Relaxed surfaces of Ga37As34 (P3)

Miller indices refer to the conventional cell with roughly a = 13.8 Å, c = 9.8 Å. A slab's termination, or an adsorbate's site, needn't be the most stable one. Unless it was free, the lattice is the bulk crystal's, which may come from another functional.

A (10-10) slab (34 As and 37 Ga atoms), relaxed in r2SCAN+rVV10 with the first 24 atoms held:
71
Lattice="9.7865 0 0 0 13.7765 0 0 0 24.1771" pbc="T T F"
As 2.473 0.007 10.84
Ga 6.515 2.291 10.943
As 8.967 2.292 10.947
Ga 3.247 4.595 10.902
As 5.709 4.58 10.946
Ga 0.041 0.019 10.967
Ga 0.032 6.888 10.951
Ga 2.451 6.888 10.951
Ga 6.519 9.185 10.952
As 8.968 9.181 10.952
Ga 3.241 11.475 10.959
As 5.698 11.483 10.953
Ga 3.273 1.131 12.894
As 5.716 1.144 12.936
Ga 0.015 3.45 12.936
As 2.459 3.426 12.917
Ga 6.519 5.739 12.94
As 8.968 5.742 12.936
Ga 0.015 10.327 12.937
Ga 6.539 12.624 12.934
As 8.986 12.628 12.939
Ga 3.247 7.992 12.962
As 5.709 8.038 12.953
As 2.459 10.322 12.967
As 8.97 2.591 6.648
As 5.709 4.8 6.703
As 2.496 6.998 6.669
As 9.05 9.319 6.701
As 5.811 11.707 6.741
Ga 6.619 2.704 7.375
Ga 3.381 4.88 7.392
Ga 0.198 7.177 7.366
Ga 6.726 9.536 7.386
Ga 9.136 0.49 7.552
Ga 3.577 12.229 7.637
Ga 3.239 0.834 8.645
As 5.69 1.141 8.947
As 2.457 3.211 8.874
Ga 0.016 3.43 8.923
Ga 6.462 5.718 8.89
Ga 3.173 8.002 8.873
As 5.662 8.039 8.946
Ga 0.056 10.187 8.858
As 2.492 10.39 8.859
Ga 6.493 12.599 8.918
As 8.921 5.715 8.964
As 8.956 12.512 9.059
As 8.955 2.269 14.912
As 5.678 4.56 14.923
As 8.977 9.16 14.93
As 5.703 11.444 14.918
As 2.443 13.752 14.894
Ga 6.504 2.26 15.006
Ga 3.224 4.534 15.002
As 2.431 6.848 14.982
Ga 9.767 6.84 15.013
Ga 6.526 9.133 15.007
Ga 3.247 11.444 15.014
Ga 9.783 13.744 15.005
Ga 3.487 1.46 16.483
Ga 0.226 3.753 16.499
Ga 6.747 6.043 16.498
Ga 3.495 8.337 16.527
Ga 0.254 10.651 16.499
Ga 6.762 12.94 16.485
As 5.804 1.277 17.158
As 2.539 3.567 17.174
As 9.059 5.866 17.172
As 5.818 8.168 17.164
As 2.565 10.471 17.174
As 9.079 12.769 17.157

A (10-10) slab (34 As and 37 Ga atoms), relaxed in r2SCAN+rVV10 with the first 24 atoms held:
71
Lattice="9.7865 0 0 0 13.7765 0 0 0 24.1955" pbc="T T F"
Ga 3.273 1.131 11.203
As 5.716 1.144 11.245
Ga 0.015 3.45 11.245
As 2.459 3.426 11.226
Ga 6.519 5.739 11.249
As 8.968 5.742 11.245
Ga 0.015 10.327 11.246
Ga 6.539 12.624 11.243
As 8.986 12.628 11.248
Ga 3.247 7.992 11.271
As 5.709 8.038 11.262
As 2.459 10.322 11.276
Ga 0.024 0 13.237
As 2.465 0 13.237
Ga 6.539 2.303 13.237
As 8.986 2.297 13.237
Ga 3.241 4.588 13.228
As 5.698 4.59 13.239
Ga 0.037 6.902 13.213
Ga 6.515 9.179 13.245
As 8.967 9.183 13.243
As 5.716 11.48 13.242
Ga 3.273 11.449 13.274
As 2.472 6.897 13.354
As 2.536 3.51 6.943
As 5.817 1.282 7.025
As 9.028 5.84 6.975
As 5.834 8.183 7.047
As 2.561 10.469 7.048
As 9.066 12.753 7.031
Ga 3.483 1.434 7.648
Ga 0.237 3.748 7.653
Ga 6.747 6.039 7.684
Ga 3.482 8.295 7.725
Ga 0.244 10.639 7.71
Ga 6.754 12.943 7.705
Ga 3.2 4.549 9.101
Ga 0.012 6.804 9.125
Ga 6.519 2.265 9.172
Ga 6.515 9.142 9.187
Ga 3.236 11.427 9.195
As 2.436 13.737 9.249
Ga 9.774 13.743 9.17
As 8.973 2.274 9.268
As 5.674 4.558 9.268
Ga 2.421 6.827 9.318
As 8.965 9.129 9.275
As 5.69 11.453 9.277
As 8.95 5.617 15.128
As 5.689 1.142 15.239
As 8.961 12.597 15.241
Ga 3.231 1.148 15.304
Ga 0.045 3.297 15.34
As 2.478 3.503 15.315
Ga 6.487 5.689 15.276
As 5.705 8.019 15.254
As 2.47 10.128 15.34
Ga 0.026 10.299 15.261
Ga 6.499 12.602 15.289
Ga 3.261 7.716 15.508
Ga 3.573 5.335 16.583
Ga 9.135 7.352 16.652
Ga 0.207 0.308 16.826
Ga 6.71 2.64 16.822
Ga 6.639 9.576 16.822
Ga 3.429 11.782 16.805
As 2.527 0.14 17.463
As 9.038 2.431 17.503
As 5.813 4.809 17.466
As 8.994 9.464 17.541
As 5.758 11.691 17.485

A (2-1-11) slab (68 As and 74 Ga atoms), relaxed in r2SCAN+rVV10 with the first 59 atoms held:
142
Lattice="16.8988 0 0 0.0521 16.8987 0 0 0 24.7396" pbc="T T F"
As 8.94 0.485 10.249
As 11.796 14.572 10.248
As 6.161 3.274 10.28
As 3.293 6.15 10.281
As 0.525 8.945 10.261
As 14.615 11.763 10.261
Ga 15.033 0.986 10.679
Ga 12.194 3.764 10.749
Ga 3.845 12.192 10.741
Ga 1.025 15.073 10.689
Ga 9.128 6.702 10.847
Ga 6.746 9.107 10.831
Ga 12.703 1.432 11.193
As 9.828 4.347 11.198
As 4.373 9.819 11.2
As 1.48 12.706 11.201
As 15.582 15.528 11.174
Ga 1.905 1.899 11.647
Ga 15.994 4.715 11.656
Ga 13.176 7.532 11.659
Ga 10.379 10.346 11.661
Ga 7.573 13.153 11.658
Ga 4.778 15.994 11.663
As 16.471 2.37 12.121
As 13.645 5.198 12.128
As 10.805 7.999 12.126
As 8.034 10.78 12.125
As 5.235 13.637 12.137
As 2.429 16.458 12.13
Ga 8.489 0.034 12.603
Ga 5.676 2.862 12.641
Ga 2.87 5.669 12.643
Ga 0.06 8.479 12.612
Ga 14.186 11.3 12.619
Ga 11.345 14.152 12.609
As 11.827 11.792 13.038
As 6.14 0.506 13.076
As 3.325 3.312 13.062
As 0.512 6.126 13.069
As 14.6 8.947 13.068
As 8.99 14.572 13.069
Ga 6.73 6.725 13.236
Ga 12.264 0.925 13.526
Ga 9.421 3.764 13.529
Ga 3.793 9.408 13.53
Ga 15.088 15.042 13.517
Ga 0.973 12.254 13.57
As 7.094 4.352 13.946
As 4.378 7.079 13.942
As 9.908 1.422 14.029
As 1.453 9.91 14.023
As 15.5 12.714 14.104
As 12.76 15.456 14.108
Ga 15.996 1.906 14.473
Ga 13.186 4.723 14.475
Ga 10.378 7.544 14.473
Ga 7.576 10.356 14.473
Ga 4.777 13.178 14.488
Ga 1.961 16.003 14.487
Ga 1.039 1.078 6.926
Ga 12.249 6.727 6.98
Ga 6.734 12.246 7.046
As 11.482 0.243 7.182
As 5.981 5.968 7.155
As 3.106 8.737 7.248
As 8.744 3.07 7.256
As 0.282 11.53 7.259
As 14.383 14.372 7.253
Ga 11.128 2.599 7.513
Ga 2.636 11.109 7.512
Ga 16.735 13.89 7.501
Ga 13.882 16.741 7.491
Ga 8.316 5.412 7.556
Ga 5.457 8.304 7.55
As 15.618 1.3 8.252
Ga 14.702 3.483 8.343
As 12.53 4.409 8.296
Ga 9.139 9.099 8.35
As 4.386 12.556 8.311
Ga 3.509 14.756 8.321
As 1.321 15.638 8.256
As 9.971 6.902 8.442
As 6.944 9.961 8.435
As 2.203 2.208 9.118
As 13.489 7.834 9.137
As 7.879 13.472 9.149
As 5.152 16.372 9.143
As 16.381 5.127 9.169
As 10.787 10.736 9.158
Ga 4.545 1.817 9.29
Ga 1.821 4.547 9.294
Ga 5.356 5.337 9.349
Ga 15.836 7.483 9.282
Ga 13.14 10.178 9.294
Ga 10.227 13.088 9.304
Ga 7.507 15.826 9.285
Ga 11.347 0.079 9.705
Ga 8.531 2.851 9.701
Ga 2.89 8.519 9.694
Ga 0.071 11.31 9.714
Ga 14.15 14.123 9.692
As 8.014 7.997 14.829
As 13.648 2.373 14.92
As 10.837 5.19 14.892
As 5.216 10.818 14.885
As 2.418 13.641 14.904
As 16.504 16.451 14.884
Ga 10.893 10.86 15.147
Ga 16.531 5.221 15.237
Ga 2.816 2.714 15.432
Ga 14.034 8.396 15.415
Ga 8.418 14.029 15.432
Ga 5.561 16.729 15.43
As 3.212 0.387 16.068
As 0.464 3.16 16.096
As 14.472 6.063 16.104
As 11.698 8.817 16.086
As 8.857 11.678 16.078
As 6.091 14.446 16.078
Ga 4.015 6.246 16.297
As 7.135 1.412 16.413
Ga 6.528 3.783 16.351
Ga 1.797 7.378 16.368
Ga 15.48 11.987 16.442
Ga 12.029 15.469 16.428
Ga 9.485 0.798 16.538
Ga 0.732 9.601 16.454
Ga 7.108 7.076 16.9
Ga 4.306 9.92 16.928
Ga 15.608 15.576 16.941
Ga 12.818 1.593 17.027
As 4.196 3.988 17.014
Ga 9.95 4.315 16.961
Ga 1.607 12.804 17.018
As 15.29 9.725 17.092
As 9.763 15.323 17.069
As 5.052 7.849 17.918
As 10.759 2.315 18.024
As 7.911 5.08 17.963
As 2.315 10.743 18.023
As 16.415 13.564 18.029
As 13.609 16.395 18.026

A (11-20) slab (68 As and 74 Ga atoms), relaxed in r2SCAN+rVV10 with the first 48 atoms held:
142
Lattice="9.7865 0 0 0 23.8616 0 0 0 26.7782" pbc="T T F"
As 8.987 0.001 11.543
Ga 6.521 -0.001 11.595
Ga 6.515 3.968 11.596
As 8.967 3.973 11.595
Ga 6.539 7.953 11.584
As 8.986 7.954 11.59
Ga 6.515 11.931 11.581
As 8.967 11.929 11.585
Ga 6.519 15.909 11.59
As 8.968 15.908 11.595
Ga 6.515 19.893 11.596
As 8.967 19.89 11.593
As 5.716 5.962 12.743
As 5.716 9.941 12.734
Ga 3.273 9.951 12.691
Ga 3.247 13.947 12.698
As 5.709 13.911 12.729
As 5.709 17.909 12.737
As 5.68 1.963 12.753
Ga 3.273 5.92 12.756
Ga 3.247 17.918 12.784
As 5.68 21.898 12.754
Ga 3.224 1.687 12.9
Ga 3.224 22.164 12.92
Ga 9.461 0 13.887
As 2.473 3.866 13.88
Ga 0.041 3.993 13.868
Ga 0.024 7.954 13.887
As 2.465 7.954 13.887
Ga 0.015 11.937 13.887
As 2.459 11.926 13.858
Ga 0.032 15.908 13.887
Ga 2.451 15.908 13.887
Ga 0.037 19.861 13.873
As 2.472 20.002 13.879
Ga 6.521 1.985 15.033
Ga 6.539 5.96 15.039
As 8.986 5.964 15.036
Ga 6.539 9.949 15.038
As 8.986 9.943 15.036
Ga 6.519 13.918 15.035
As 8.968 13.922 15.033
Ga 6.519 17.897 15.037
As 8.968 17.893 15.034
Ga 6.521 21.877 15.034
As 8.987 2.03 15.06
As 8.987 21.831 15.059
Ga 3.224 0.011 15.841
Ga 9.56 4.067 6.104
Ga 1.106 11.911 6.689
As 2.507 16.664 6.846
As 2.557 19.214 6.821
As 2.71 23.408 6.765
As 2.529 7.452 6.858
Ga 1.955 4.989 7.126
Ga 0.575 0.123 7.382
Ga 0.374 19.859 7.446
Ga 0.292 7.929 7.521
Ga 0.31 15.993 7.5
As 9.224 2.169 7.988
As 9.219 10.12 8
As 9.237 13.799 7.963
As 9.098 21.936 8.037
As 9.037 5.831 8.061
As 8.882 17.953 8.145
Ga 6.904 13.87 8.53
Ga 6.914 1.961 8.555
Ga 6.752 5.964 8.638
Ga 6.9 9.985 8.564
Ga 6.58 17.879 8.635
Ga 6.771 21.854 8.587
Ga 2.921 11.924 8.798
Ga 3.118 3.925 9.123
Ga 3.118 23.852 9.083
As 5.67 0.014 9.241
As 5.652 3.912 9.235
Ga 3.125 7.901 9.198
As 5.66 7.998 9.233
As 5.607 11.934 9.174
As 5.605 15.817 9.223
Ga 3.081 15.975 9.186
Ga 3.05 19.877 9.211
As 5.55 19.92 9.269
As 2.484 13.894 10.328
Ga 0.08 2.027 10.423
Ga 0.063 9.949 10.442
As 2.506 9.969 10.355
Ga 0.043 13.921 10.436
As 2.511 1.928 10.473
As 2.491 5.907 10.481
Ga 0.043 5.963 10.457
Ga 0.029 17.885 10.519
As 2.466 17.926 10.5
Ga 0.09 21.855 10.473
As 2.52 21.932 10.501
Ga 3.308 4.007 16.143
Ga 3.288 11.917 16.139
Ga 3.378 15.833 16.148
Ga 3.302 19.862 16.139
As 5.685 0.002 16.185
As 5.754 3.971 16.23
As 5.765 7.947 16.221
Ga 3.329 8.01 16.168
As 5.745 19.894 16.228
As 5.756 11.928 16.253
As 5.806 15.91 16.257
As 2.268 1.949 17.083
As 2.263 21.929 17.066
As 2.32 5.98 17.23
As 2.328 17.878 17.199
As 2.376 9.932 17.295
As 2.394 13.915 17.276
Ga 9.64 9.96 17.446
Ga 9.654 13.91 17.429
Ga 9.503 1.997 17.498
Ga 9.518 5.996 17.478
Ga 9.539 17.881 17.459
Ga 9.506 21.866 17.499
Ga 6.635 4.004 18.583
Ga 6.648 8.041 18.575
Ga 6.706 15.838 18.606
Ga 6.64 19.852 18.576
Ga 6.567 23.859 18.586
Ga 3.942 1.893 18.71
Ga 6.73 11.941 18.671
Ga 3.944 21.964 18.689
As 8.999 0.001 18.767
As 9.064 3.988 18.784
As 9.083 7.98 18.763
As 9.155 11.939 18.753
As 9.134 15.894 18.751
As 9.071 19.876 18.784
Ga 3.974 6.011 18.877
Ga 3.963 17.852 18.859
Ga 3.844 10.666 19.075
Ga 3.861 13.198 19.079
As 5.842 1.999 19.939
As 5.91 9.936 19.931
As 5.907 13.944 19.935
As 5.838 21.857 19.932
As 5.958 5.993 19.964
As 5.95 17.87 19.956
